Relaxed crystal structures

W2O5 (P2/m), relaxed in r2SCAN+U:
{"group": "P2/m", "cell": {"a": 6.686, "b": 3.794, "c": 7.784, "beta": 107.44}, "sites": [["W", "2m", 0.1946, 0, 0.177], ["W", "2m", 0.2122, 0, 0.6771], ["O", "2m", 0.1314, 0, 0.4154], ["O", "2m", 0.1305, 0, 0.9009], ["O", "2m", 0.4929, 0, 0.7493], ["O", "2n", 0.1972, 0.5, 0.1762], ["O", "2n", 0.1998, 0.5, 0.6755]]}

MgW2O6 (Pbcn), relaxed in r2SCAN+U:
{"group": "Pbcn", "cell": {"a": 14.004, "b": 5.623, "c": 5.111}, "sites": [["Mg", "4c", 0, 0.1688, 0.25], ["W", "8d", 0.1607, 0.3303, 0.7724], ["O", "8d", 0.0971, 0.3888, 0.4277], ["O", "8d", 0.079, 0.1205, 0.9034], ["O", "8d", 0.2564, 0.1152, 0.5883]]}

WO2 (Pbcn), relaxed in r2SCAN+U:
{"group": "Pbcn", "cell": {"a": 4.702, "b": 5.622, "c": 5.288}, "sites": [["W", "4c", 0, 0.1447, 0.25], ["O", "8d", 0.2715, 0.3707, 0.4078]]}

WO2 (Pnma), relaxed in r2SCAN+U:
{"group": "Pbnm", "cell": {"a": 4.991, "b": 9.682, "c": 3.271}, "sites": [["W", "4c", -0.0312, 0.1418, 0.25], ["O", "4c", 0.2417, 0.7825, 0.25], ["O", "4c", 0.833, 0.9485, 0.25]]}

MgW3O8 (C2/m), relaxed in r2SCAN+U:
{"group": "C2/m", "cell": {"a": 9.308, "b": 6.343, "c": 4.617, "beta": 89.32}, "sites": [["Mg", "2a", 0, 0, 0], ["W", "2b", 0, 0.5, 0], ["W", "4f", 0.25, 0.25, 0.5], ["O", "4i", 0.1551, 0, 0.3168], ["O", "4i", 0.6561, 0, 0.2965], ["O", "8j", 0.1029, 0.2603, 0.79]]}

WO2 (P21/c), relaxed in r2SCAN+U:
{"group": "P2_1/c", "cell": {"a": 4.804, "b": 5.023, "c": 7.218, "beta": 128.78}, "sites": [["W", "4e", 0.127, 0.2176, 0.1266], ["O", "4e", 0.0905, 0.0769, 0.367], ["O", "4e", 0.3886, 0.6149, 0.6418]]}

MgW2O6 (C2/m), relaxed in r2SCAN+U:
{"group": "C2/m", "cell": {"a": 9.65, "b": 3.934, "c": 6.434, "beta": 115.44}, "sites": [["Mg", "2a", 0, 0, 0], ["W", "4i", 0.3166, 0.5, 0.3715], ["O", "4i", 0.1538, 0.5, 0.1015], ["O", "4i", 0.4959, 0.5, 0.3037], ["O", "4i", 0.1986, 0.5, 0.5781]]}

MgW2O6 (C2/c), relaxed in r2SCAN+U:
{"group": "C2/c", "cell": {"a": 4.962, "b": 8.848, "c": 8.907, "beta": 90.59}, "sites": [["Mg", "4e", 0, 0.3362, 0.25], ["W", "4a", 0, 0, 0], ["W", "4e", 0, 0.6722, 0.25], ["O", "8f", 0.1475, 0.1677, 0.8746], ["O", "8f", 0.1819, 0.1561, 0.3725], ["O", "8f", 0.1821, 0.494, 0.8727]]}

W3O8 (C2/m), relaxed in r2SCAN+U:
{"group": "C2/m", "cell": {"a": 10.061, "b": 5.706, "c": 6.098, "beta": 88.78}, "sites": [["W", "2a", 0, 0, 0], ["W", "4i", 0.3343, 0, 0.2863], ["O", "4i", 0.1771, 0, 0.1572], ["O", "4i", 0.3143, 0, 0.5681], ["O", "8j", 0.4288, 0.2543, 0.2004]]}

W5O12 (P213), relaxed in r2SCAN+U:
{"group": "P2_13", "cell": {"a": 10.964}, "sites": [["W", "4a", 0.5858, 0.5858, 0.5858], ["W", "4a", 0.864, 0.864, 0.864], ["W", "12b", 0.6262, 0.4495, 0.2714], ["O", "12b", 0.6391, 0.4954, 0.4264], ["O", "12b", 0.7662, 0.4696, 0.1916], ["O", "12b", 0.5844, 0.292, 0.266], ["O", "12b", 0.511, 0.536, 0.1981]]}

W5O12 (Pbcn), relaxed in r2SCAN+U:
{"group": "Pbcn", "cell": {"a": 13.376, "b": 9.629, "c": 9.721}, "sites": [["W", "8d", 0.3824, 0.2497, 0.4677], ["W", "4c", 0, 0.4735, 0.25], ["W", "8d", 0.3561, 0.3937, 0.1177], ["O", "8d", 0.1401, 0.0763, 0.0901], ["O", "8d", 0.067, 0.3681, 0.1318], ["O", "8d", 0.2603, 0.3177, 0.0155], ["O", "8d", 0.4134, 0.0808, 0.3399], ["O", "8d", 0.4728, 0.3193, 0.0708], ["O", "8d", 0.3347, 0.3618, 0.2958]]}

W5O12 (P213), relaxed in HSE06:
{"group": "P2_13", "cell": {"a": 10.89}, "sites": [["W", "4a", 0.5869, 0.5869, 0.5869], ["W", "4a", 0.8654, 0.8654, 0.8654], ["W", "12b", 0.6257, 0.451, 0.272], ["O", "12b", 0.6385, 0.5026, 0.4264], ["O", "12b", 0.7653, 0.4675, 0.1886], ["O", "12b", 0.5846, 0.2925, 0.2736], ["O", "12b", 0.5097, 0.5364, 0.1965]]}
